Relaxed surfaces of NiSb (P63/mmc)

Miller indices refer to the conventional cell with roughly a = 3.9 Å, c = 5.1 Å. A slab's termination, or an adsorbate's site, needn't be the most stable one. Unless it was free, the lattice is the bulk crystal's, which may come from another functional.

A (20-21) slab (24 Ni and 24 Sb atoms), relaxed in r2SCAN:
48
Lattice="7.8611 0 0 1.9653 10.7904 0 0 0 23.9704" pbc="T T F"
Sb 1.963 4.012 7.449
Sb 5.914 4.012 7.442
Ni 7.875 2.47 8.112
Ni 3.938 2.519 8.156
Sb 2.102 0.822 8.344
Sb 5.792 0.828 8.279
Sb 1.984 8.663 8.776
Sb 5.865 8.702 8.805
Ni 7.866 4.841 8.9
Ni 3.932 4.855 8.923
Ni 7.864 0.393 9.554
Ni 7.866 7.263 9.648
Ni 3.923 7.266 9.735
Sb 1.962 5.74 10.212
Sb 5.903 5.75 10.193
Ni 3.928 9.67 10.346
Ni 7.83 9.705 10.251
Sb 7.865 2.885 10.538
Sb 3.926 2.85 10.564
Ni 1.954 1.301 11.142
Ni 5.907 1.308 11.121
Sb 5.896 10.507 11.728
Sb 1.956 10.453 11.904
Ni 1.966 3.787 11.989
Ni 5.895 3.782 11.982
Sb 7.87 7.907 12.066
Sb 3.93 7.852 12.243
Ni 1.954 6.261 12.85
Ni 5.907 6.268 12.828
Sb 3.935 4.719 13.406
Sb 7.857 4.684 13.432
Ni 5.899 8.689 13.625
Ni 1.997 8.655 13.719
Sb 1.959 1.819 13.777
Sb 5.9 1.829 13.759
Ni 3.938 0.303 14.236
Ni 7.856 0.306 14.322
Ni 7.858 7.176 14.416
Ni 3.929 2.714 15.048
Ni 7.856 2.728 15.07
Sb 3.962 9.657 15.166
Sb 7.842 9.697 15.194
Sb 5.759 6.747 15.626
Sb 2.069 6.741 15.692
Ni 3.923 5.05 15.815
Ni 7.847 5.099 15.858
Sb 1.947 3.557 16.529
Sb 5.898 3.557 16.521

A (20-21) slab with H added as an adsorbate (1 H, 24 Ni and 24 Sb atoms), relaxed in r2SCAN with the first 25 atoms held:
49
Lattice="7.8611 0 0 1.9653 10.7904 0 0 0 23.9704" pbc="T T F"
Sb 1.963 4.012 6.199
Sb 5.914 4.012 6.192
Ni 3.938 2.519 6.906
Ni 7.875 2.47 6.862
Sb 5.792 0.828 7.029
Sb 2.102 0.822 7.094
Sb 1.984 8.663 7.526
Sb 5.865 8.702 7.555
Ni 7.866 4.841 7.65
Ni 3.932 4.855 7.673
Ni 7.864 0.393 8.304
Ni 7.866 7.263 8.398
Ni 3.923 7.266 8.485
Sb 5.903 5.75 8.943
Sb 1.962 5.74 8.962
Ni 7.83 9.705 9.001
Ni 3.928 9.67 9.096
Sb 3.926 2.85 9.314
Sb 7.865 2.885 9.288
Ni 1.954 1.301 9.892
Ni 5.907 1.308 9.871
Sb 5.896 10.507 10.478
Ni 1.966 3.787 10.739
Ni 5.895 3.782 10.732
Sb 1.956 10.453 10.654
Sb 7.877 7.894 10.815
Sb 3.924 7.841 10.993
Ni 1.954 6.244 11.614
Ni 5.907 6.246 11.584
Sb 3.934 4.701 12.151
Sb 7.858 4.651 12.193
Ni 5.909 8.673 12.342
Sb 1.978 1.82 12.494
Sb 5.878 1.827 12.476
Ni 1.989 8.662 12.466
Ni 3.934 0.286 12.998
Ni 7.856 0.304 13.155
Ni 7.857 7.148 13.162
Ni 3.929 2.707 13.804
Ni 7.855 2.663 13.89
Sb 3.985 9.604 13.911
Sb 7.816 9.651 13.95
Sb 2.06 6.73 14.445
Sb 5.766 6.736 14.379
H 7.86 1.183 14.507
Ni 3.923 5.058 14.555
Ni 7.846 5.065 14.614
Sb 1.97 3.563 15.294
Sb 5.876 3.556 15.289

A (20-21) slab with H added as an adsorbate (1 H, 24 Ni and 24 Sb atoms), relaxed in r2SCAN with the first 25 atoms held:
49
Lattice="7.8611 0 0 1.9653 10.7904 0 0 0 23.9704" pbc="T T F"
Sb 1.963 4.012 6.199
Sb 5.914 4.012 6.192
Ni 3.938 2.519 6.906
Ni 7.875 2.47 6.862
Sb 5.792 0.828 7.029
Sb 2.102 0.822 7.094
Sb 1.984 8.663 7.526
Sb 5.865 8.702 7.555
Ni 7.866 4.841 7.65
Ni 3.932 4.855 7.673
Ni 7.864 0.393 8.304
Ni 7.866 7.263 8.398
Ni 3.923 7.266 8.485
Sb 5.903 5.75 8.943
Sb 1.962 5.74 8.962
Ni 7.83 9.705 9.001
Ni 3.928 9.67 9.096
Sb 3.926 2.85 9.314
Sb 7.865 2.885 9.288
Ni 1.954 1.301 9.892
Ni 5.907 1.308 9.871
Sb 5.896 10.507 10.478
Ni 1.966 3.787 10.739
Ni 5.895 3.782 10.732
Sb 1.956 10.453 10.654
Sb 7.867 7.903 10.817
Sb 3.928 7.853 10.988
Ni 1.961 6.256 11.582
Ni 5.897 6.265 11.559
Sb 3.934 4.73 12.157
Sb 7.856 4.696 12.197
Ni 5.905 8.68 12.364
Sb 1.952 1.797 12.513
Sb 5.906 1.803 12.49
Ni 1.984 8.646 12.452
Ni 3.936 0.288 12.985
Ni 7.856 0.292 13.079
Ni 7.855 7.15 13.165
Ni 3.932 2.712 13.738
Ni 7.854 2.72 13.803
Sb 3.959 9.633 13.911
Sb 7.84 9.67 13.947
Sb 2.079 6.719 14.408
Sb 5.749 6.724 14.355
Ni 3.921 5.021 14.581
Ni 7.851 5.064 14.71
Sb 1.955 3.51 15.275
Sb 5.89 3.515 15.267
H 7.856 5.439 16.14

A (20-21) slab with CH3 added as an adsorbate (1 C, 3 H, 24 Ni and 24 Sb atoms), relaxed in r2SCAN with the first 25 atoms held:
52
Lattice="7.8611 0 0 1.9653 10.7904 0 0 0 23.9704" pbc="T T F"
Sb 1.963 4.012 6.199
Sb 5.914 4.012 6.192
Ni 3.938 2.519 6.906
Ni 7.875 2.47 6.862
Sb 5.792 0.828 7.029
Sb 2.102 0.822 7.094
Sb 1.984 8.663 7.526
Sb 5.865 8.702 7.555
Ni 7.866 4.841 7.65
Ni 3.932 4.855 7.673
Ni 7.864 0.393 8.304
Ni 7.866 7.263 8.398
Ni 3.923 7.266 8.485
Sb 5.903 5.75 8.943
Sb 1.962 5.74 8.962
Ni 7.83 9.705 9.001
Ni 3.928 9.67 9.096
Sb 3.926 2.85 9.314
Sb 7.865 2.885 9.288
Ni 1.954 1.301 9.892
Ni 5.907 1.308 9.871
Sb 5.896 10.507 10.478
Ni 1.966 3.787 10.739
Ni 5.895 3.782 10.732
Sb 1.956 10.453 10.654
Sb 7.863 7.906 10.818
Sb 3.93 7.846 10.994
Ni 1.947 6.264 11.572
Ni 5.905 6.254 11.599
Sb 3.923 4.725 12.136
Sb 7.869 4.693 12.171
Ni 5.899 8.692 12.36
Sb 1.963 1.815 12.522
Sb 5.907 1.789 12.473
Ni 1.989 8.646 12.469
Ni 3.937 0.299 12.996
Ni 7.864 0.295 13.084
Ni 7.842 7.168 13.176
Ni 3.938 2.715 13.785
Ni 7.869 2.725 13.813
Sb 3.965 9.647 13.92
Sb 7.839 9.69 13.952
Sb 2.076 6.756 14.427
Sb 5.759 6.822 14.447
Ni 3.923 5.076 14.551
Ni 7.883 5.11 14.615
Sb 5.905 3.61 15.191
Sb 1.967 3.545 15.265
H 5.53 1.839 17.206
C 5.85 2.878 17.232
H 6.849 2.962 17.652
H 5.139 3.479 17.794

A (21-30) slab (14 Ni and 14 Sb atoms), relaxed in r2SCAN:
28
Lattice="5.1197 0 0 0 10.3992 0 0 0 23.286" pbc="T T F"
Sb 1.372 7.784 7.433
Sb 3.932 5.978 7.897
Sb 1.372 1.779 8.628
Ni 0.057 3.877 8.719
Ni 2.687 3.877 8.719
Ni 1.372 9.72 9.022
Sb 3.932 9.658 9.142
Ni 0.097 7.438 9.693
Ni 2.647 7.438 9.693
Sb 1.372 5.272 10.302
Sb 3.932 2.937 10.634
Ni 0.128 0.748 10.876
Ni 2.616 0.748 10.876
Sb 1.372 8.886 11.479
Sb 3.932 6.712 11.807
Ni 0.056 4.452 12.41
Ni 2.688 4.452 12.41
Sb 1.372 2.262 12.652
Sb 3.932 10.326 12.984
Ni 0.087 8.161 13.593
Ni 2.657 8.161 13.593
Sb 1.372 5.941 14.144
Ni 3.932 5.879 14.264
Ni 0.127 1.323 14.567
Ni 2.617 1.323 14.567
Sb 3.932 3.42 14.658
Sb 1.372 9.621 15.389
Sb 3.932 7.815 15.852

A (21-30) slab with H added as an adsorbate (1 H, 28 Ni and 28 Sb atoms), relaxed in r2SCAN with the first 28 atoms held:
57
Lattice="10.2395 0 0 0 10.3992 0 0 0 23.286" pbc="T T F"
Sb 1.372 7.784 6.183
Sb 6.492 7.784 6.183
Sb 3.932 5.978 6.647
Sb 9.052 5.978 6.647
Sb 1.372 1.779 7.378
Sb 6.492 1.779 7.378
Ni 0.057 3.877 7.469
Ni 2.687 3.877 7.469
Ni 5.177 3.877 7.469
Ni 7.807 3.877 7.469
Ni 1.372 9.72 7.772
Ni 6.492 9.72 7.772
Sb 3.932 9.658 7.892
Sb 9.052 9.658 7.892
Ni 0.097 7.438 8.443
Ni 2.647 7.438 8.443
Ni 5.217 7.438 8.443
Ni 7.767 7.438 8.443
Sb 1.372 5.272 9.052
Sb 6.492 5.272 9.052
Sb 3.932 2.937 9.384
Sb 9.052 2.937 9.384
Ni 0.128 0.748 9.626
Ni 2.616 0.748 9.626
Ni 5.248 0.748 9.626
Ni 7.735 0.748 9.626
Sb 1.372 8.886 10.229
Sb 6.492 8.886 10.229
Sb 3.931 6.715 10.554
Sb 9.052 6.715 10.554
Ni 5.18 4.466 11.146
Ni 7.803 4.466 11.146
Ni 0.051 4.445 11.164
Ni 2.693 4.445 11.164
Sb 1.372 2.259 11.347
Sb 6.492 2.266 11.394
Sb 3.903 10.35 11.764
Sb 9.08 10.35 11.764
Ni 0.088 8.148 12.325
Ni 2.656 8.148 12.325
Ni 5.204 8.189 12.346
Ni 7.78 8.189 12.346
Sb 1.372 5.925 12.892
Sb 6.492 5.967 12.879
Ni 3.927 5.905 13.014
Ni 9.057 5.905 13.014
Ni 5.244 1.346 13.322
Ni 7.74 1.346 13.322
Ni 0.149 1.432 13.387
Ni 2.595 1.432 13.387
Sb 4 3.471 13.408
Sb 8.984 3.471 13.408
H 1.372 2.135 14.139
Sb 1.372 9.595 14.109
Sb 6.492 9.647 14.134
Sb 3.925 7.841 14.599
Sb 9.059 7.841 14.599

A (21-30) slab with H added as an adsorbate (1 H, 28 Ni and 28 Sb atoms), relaxed in r2SCAN with the first 28 atoms held:
57
Lattice="10.2395 0 0 0 10.3992 0 0 0 23.286" pbc="T T F"
Sb 1.372 7.784 6.183
Sb 6.492 7.784 6.183
Sb 3.932 5.978 6.647
Sb 9.052 5.978 6.647
Sb 1.372 1.779 7.378
Sb 6.492 1.779 7.378
Ni 0.057 3.877 7.469
Ni 2.687 3.877 7.469
Ni 5.177 3.877 7.469
Ni 7.807 3.877 7.469
Ni 1.372 9.72 7.772
Ni 6.492 9.72 7.772
Sb 3.932 9.658 7.892
Sb 9.052 9.658 7.892
Ni 0.097 7.438 8.443
Ni 2.647 7.438 8.443
Ni 5.217 7.438 8.443
Ni 7.767 7.438 8.443
Sb 1.372 5.272 9.052
Sb 6.492 5.272 9.052
Sb 3.932 2.937 9.384
Sb 9.052 2.937 9.384
Ni 0.128 0.748 9.626
Ni 2.616 0.748 9.626
Ni 5.248 0.748 9.626
Ni 7.735 0.748 9.626
Sb 1.372 8.886 10.229
Sb 6.492 8.886 10.229
Sb 9.052 6.711 10.547
Sb 3.932 6.718 10.587
Ni 0.058 4.452 11.145
Ni 7.806 4.452 11.145
Ni 2.695 4.469 11.188
Ni 5.169 4.469 11.188
Sb 1.379 2.263 11.398
Sb 6.485 2.263 11.398
Sb 3.932 10.319 11.722
Sb 9.052 10.341 11.74
Ni 0.078 8.164 12.318
Ni 7.786 8.164 12.318
Ni 2.649 8.164 12.383
Ni 5.215 8.164 12.383
Sb 1.354 5.95 12.858
Sb 6.51 5.95 12.858
Ni 9.052 5.887 13.002
Ni 3.932 5.857 13.171
Ni 2.61 1.291 13.311
Ni 5.254 1.291 13.311
Ni 0.116 1.36 13.313
Ni 7.747 1.36 13.313
Sb 3.932 3.371 13.372
Sb 9.052 3.449 13.419
Sb 1.279 9.646 14.128
Sb 6.585 9.646 14.128
Sb 9.052 7.816 14.599
Sb 3.932 7.937 14.642
H 3.932 5.901 14.704

A (21-30) slab with CH3 added as an adsorbate (1 C, 3 H, 28 Ni and 28 Sb atoms), relaxed in r2SCAN with the first 28 atoms held:
60
Lattice="10.2395 0 0 0 10.3992 0 0 0 23.286" pbc="T T F"
Sb 1.372 7.784 6.183
Sb 6.492 7.784 6.183
Sb 3.932 5.978 6.647
Sb 9.052 5.978 6.647
Sb 1.372 1.779 7.378
Sb 6.492 1.779 7.378
Ni 0.057 3.877 7.469
Ni 2.687 3.877 7.469
Ni 5.177 3.877 7.469
Ni 7.807 3.877 7.469
Ni 1.372 9.72 7.772
Ni 6.492 9.72 7.772
Sb 3.932 9.658 7.892
Sb 9.052 9.658 7.892
Ni 0.097 7.438 8.443
Ni 2.647 7.438 8.443
Ni 5.217 7.438 8.443
Ni 7.767 7.438 8.443
Sb 1.372 5.272 9.052
Sb 6.492 5.272 9.052
Sb 3.932 2.937 9.384
Sb 9.052 2.937 9.384
Ni 0.129 0.748 9.626
Ni 2.616 0.748 9.626
Ni 5.248 0.748 9.626
Ni 7.735 0.748 9.626
Sb 1.372 8.886 10.229
Sb 6.492 8.886 10.229
Sb 3.929 6.726 10.529
Sb 9.054 6.726 10.529
Ni 5.171 4.444 11.12
Ni 7.813 4.444 11.12
Ni 0.073 4.449 11.234
Ni 2.671 4.449 11.234
Sb 1.372 2.255 11.397
Sb 6.492 2.26 11.379
Sb 3.911 10.33 11.743
Sb 9.073 10.33 11.743
Ni 5.205 8.187 12.3
Ni 7.779 8.187 12.3
Ni 0.1 8.151 12.413
Ni 2.644 8.151 12.413
Sb 6.492 5.956 12.831
Ni 4.001 5.921 12.934
Ni 8.982 5.921 12.934
Sb 1.372 5.932 13.027
Ni 5.246 1.34 13.304
Ni 7.738 1.34 13.304
Ni 0.117 1.36 13.321
Ni 2.627 1.36 13.321
Sb 3.979 3.457 13.379
Sb 9.005 3.457 13.379
Sb 6.492 9.642 14.102
Sb 1.372 9.68 14.149
Sb 4.012 7.821 14.581
Sb 8.971 7.821 14.581
C 1.372 5.461 15.168
H 0.475 4.902 15.417
H 2.269 4.902 15.417
H 1.372 6.415 15.696

A (21-30) slab with CH3 added as an adsorbate (1 C, 3 H, 28 Ni and 28 Sb atoms), relaxed in r2SCAN with the first 28 atoms held:
60
Lattice="10.2395 0 0 0 10.3992 0 0 0 23.286" pbc="T T F"
Sb 1.372 7.784 6.183
Sb 6.492 7.784 6.183
Sb 3.932 5.978 6.647
Sb 9.052 5.978 6.647
Sb 1.372 1.779 7.378
Sb 6.492 1.779 7.378
Ni 0.057 3.877 7.469
Ni 2.687 3.877 7.469
Ni 5.177 3.877 7.469
Ni 7.807 3.877 7.469
Ni 1.372 9.72 7.772
Ni 6.492 9.72 7.772
Sb 3.932 9.658 7.892
Sb 9.052 9.658 7.892
Ni 0.097 7.438 8.443
Ni 2.647 7.438 8.443
Ni 5.217 7.438 8.443
Ni 7.767 7.438 8.443
Sb 1.372 5.272 9.052
Sb 6.492 5.272 9.052
Sb 3.932 2.937 9.384
Sb 9.052 2.937 9.384
Ni 0.128 0.748 9.626
Ni 2.616 0.748 9.626
Ni 5.248 0.748 9.626
Ni 7.735 0.748 9.626
Sb 1.372 8.886 10.229
Sb 6.492 8.886 10.229
Sb 3.93 6.714 10.548
Sb 9.054 6.715 10.548
Ni 5.184 4.466 11.127
Ni 7.799 4.466 11.128
Ni 0.053 4.436 11.166
Ni 2.692 4.433 11.168
Sb 1.37 2.248 11.41
Sb 6.491 2.255 11.395
Sb 3.875 10.358 11.784
Sb 9.107 10.358 11.784
Ni 0.083 8.131 12.316
Ni 2.66 8.13 12.317
Ni 5.204 8.198 12.344
Ni 7.78 8.196 12.344
Sb 1.372 5.912 12.897
Sb 6.492 5.974 12.857
Ni 3.935 5.903 13.001
Ni 9.048 5.903 13.001
Ni 5.249 1.316 13.327
Ni 7.733 1.316 13.327
Sb 4.064 3.466 13.336
Sb 8.92 3.465 13.332
Ni 0.16 1.427 13.485
Ni 2.584 1.433 13.485
Sb 1.37 9.514 14.102
Sb 6.492 9.63 14.143
Sb 3.932 7.813 14.602
Sb 9.053 7.813 14.602
C 1.38 2.206 14.972
H 1.384 3.292 15.053
H 0.493 1.811 15.501
H 2.227 1.795 15.549
